Relaxed crystal structures

ScTi8O6 (P2/m), relaxed in r2SCAN:
{"group": "P2/m", "cell": {"a": 5.092, "b": 2.968, "c": 12.332, "beta": 98.8}, "sites": [["Sc", "1a", 0, 0, 0], ["O", "2m", 0.3444, 0, 0.1188], ["O", "2n", 0.8692, 0.5, 0.1049], ["Ti", "2m", 0.7193, 0, 0.2049], ["Ti", "2n", 0.2324, 0.5, 0.2147], ["Ti", "2m", 0.125, 0, 0.3945], ["Ti", "2n", 0.6269, 0.5, 0.3917], ["O", "1g", 0.5, 0, 0.5], ["O", "1f", 0, 0.5, 0.5]]}

NaTi5O3 (P-3m1), relaxed in r2SCAN:
{"group": "P-3m1", "cell": {"a": 2.968, "c": 30.199}, "sites": [["Na", "2d", "1/3", "2/3", 0.0549], ["O", "2c", 0, 0, 0.1064], ["Ti", "2d", "1/3", "2/3", 0.8555], ["Ti", "2d", "1/3", "2/3", 0.2187], ["O", "2c", 0, 0, 0.2619], ["Ti", "2d", "1/3", "2/3", 0.6956], ["Ti", "2d", "1/3", "2/3", 0.378], ["O", "2c", 0, 0, 0.4206], ["Ti", "2d", "1/3", "2/3", 0.5369]]}

MgTi8O6 (P2/m), relaxed in r2SCAN:
{"group": "P2/m", "cell": {"a": 5.104, "b": 2.955, "c": 12.212, "beta": 98.77}, "sites": [["Mg", "1a", 0, 0, 0], ["O", "2m", 0.3417, 0, 0.1191], ["O", "2n", 0.8755, 0.5, 0.105], ["Ti", "2m", 0.7152, 0, 0.1993], ["Ti", "2n", 0.2303, 0.5, 0.2102], ["Ti", "2m", 0.127, 0, 0.3941], ["Ti", "2n", 0.6283, 0.5, 0.3904], ["O", "1g", 0.5, 0, 0.5], ["O", "1f", 0, 0.5, 0.5]]}

ZrTi8O6 (P2/m), relaxed in r2SCAN:
{"group": "P2/m", "cell": {"a": 5.09, "b": 2.97, "c": 12.442, "beta": 98.96}, "sites": [["Zr", "1a", 0, 0, 0], ["O", "2m", 0.3454, 0, 0.1178], ["O", "2n", 0.8565, 0.5, 0.1081], ["Ti", "2m", 0.7181, 0, 0.2075], ["Ti", "2n", 0.2288, 0.5, 0.2177], ["Ti", "2m", 0.1251, 0, 0.3952], ["Ti", "2n", 0.6269, 0.5, 0.3933], ["O", "1g", 0.5, 0, 0.5], ["O", "1f", 0, 0.5, 0.5]]}

CaTi8O6 (P2/m), relaxed in r2SCAN:
{"group": "P2/m", "cell": {"a": 5.107, "b": 2.988, "c": 12.745, "beta": 98.02}, "sites": [["Ca", "1a", 0, 0, 0], ["O", "2m", 0.3583, 0, 0.1363], ["O", "2n", 0.8771, 0.5, 0.1255], ["Ti", "2m", 0.7253, 0, 0.2153], ["Ti", "2n", 0.2365, 0.5, 0.2217], ["Ti", "2m", 0.1305, 0, 0.399], ["Ti", "2n", 0.6314, 0.5, 0.3965], ["O", "1g", 0.5, 0, 0.5], ["O", "1f", 0, 0.5, 0.5]]}

YbTi8O6 (P2/m), relaxed in r2SCAN:
{"group": "P2/m", "cell": {"a": 5.102, "b": 2.994, "c": 12.666, "beta": 98.21}, "sites": [["Yb", "1a", 0, 0, 0], ["O", "2m", 0.3552, 0, 0.1323], ["O", "2n", 0.8706, 0.5, 0.1208], ["Ti", "2m", 0.7234, 0, 0.214], ["Ti", "2n", 0.2349, 0.5, 0.2208], ["Ti", "2m", 0.1293, 0, 0.3982], ["Ti", "2n", 0.6304, 0.5, 0.396], ["O", "1g", 0.5, 0, 0.5], ["O", "1f", 0, 0.5, 0.5]]}

YbTi8O6 (C2/m), relaxed in r2SCAN:
{"group": "I2/m", "cell": {"a": 5.101, "b": 2.993, "c": 25.343, "beta": 98.23}, "sites": [["Yb", "2a", 0, 0, 0], ["O", "4i", 0.3553, 0, 0.066], ["O", "4i", 0.3703, 0, 0.5604], ["Ti", "4i", 0.7224, 0, 0.1068], ["Ti", "4i", 0.7337, 0, 0.6105], ["Ti", "4i", 0.1291, 0, 0.1989], ["Ti", "4i", 0.1307, 0, 0.698], ["O", "4i", 0.5012, 0, 0.2498]]}

LuTi8O6 (P2/m), relaxed in r2SCAN:
{"group": "P2/m", "cell": {"a": 5.086, "b": 2.995, "c": 12.547, "beta": 98.38}, "sites": [["Lu", "1a", 0, 0, 0], ["O", "2m", 0.3511, 0, 0.1257], ["O", "2n", 0.8681, 0.5, 0.1121], ["Ti", "2m", 0.7218, 0, 0.2124], ["Ti", "2n", 0.2345, 0.5, 0.2199], ["Ti", "2m", 0.1274, 0, 0.3964], ["Ti", "2n", 0.6292, 0.5, 0.3943], ["O", "1g", 0.5, 0, 0.5], ["O", "1f", 0, 0.5, 0.5]]}

ScTi8O6 (P2/c), relaxed in r2SCAN:
{"group": "P2/c", "cell": {"a": 12.347, "b": 5.885, "c": 5.107, "beta": 97.54}, "sites": [["Sc", "2e", 0, 0.1562, 0.25], ["O", "4g", 0.1061, 0.111, 0.6108], ["O", "4g", 0.118, 0.6328, 0.6376], ["Ti", "4g", 0.2133, 0.1284, 0.9866], ["Ti", "4g", 0.21, 0.6194, 0.998], ["Ti", "4g", 0.3923, 0.1257, 0.3831], ["Ti", "4g", 0.3933, 0.6243, 0.3819], ["O", "2f", 0.5, 0.8754, 0.25], ["O", "2f", 0.5, 0.3746, 0.25]]}

ScTi8O6 (P-3m1), relaxed in r2SCAN:
{"group": "P-3m1", "cell": {"a": 2.991, "c": 22.084}, "sites": [["Sc", "1a", 0, 0, 0], ["O", "2d", "1/3", "2/3", 0.0589], ["Ti", "2d", "1/3", "2/3", 0.8818], ["Ti", "2c", 0, 0, 0.2199], ["O", "2d", "1/3", "2/3", 0.2766], ["Ti", "2d", "1/3", "2/3", 0.666], ["O", "2c", 0, 0, 0.3917], ["Ti", "2d", "1/3", "2/3", 0.4495]]}

Ti3O2 (R-3m), relaxed in r2SCAN:
{"group": "R-3m", "cell": {"a": 2.953, "c": 22.303}, "sites": [["Ti", "3a", 0, 0, 0], ["Ti", "6c", 0, 0, 0.2166], ["O", "6c", 0, 0, 0.3922]]}
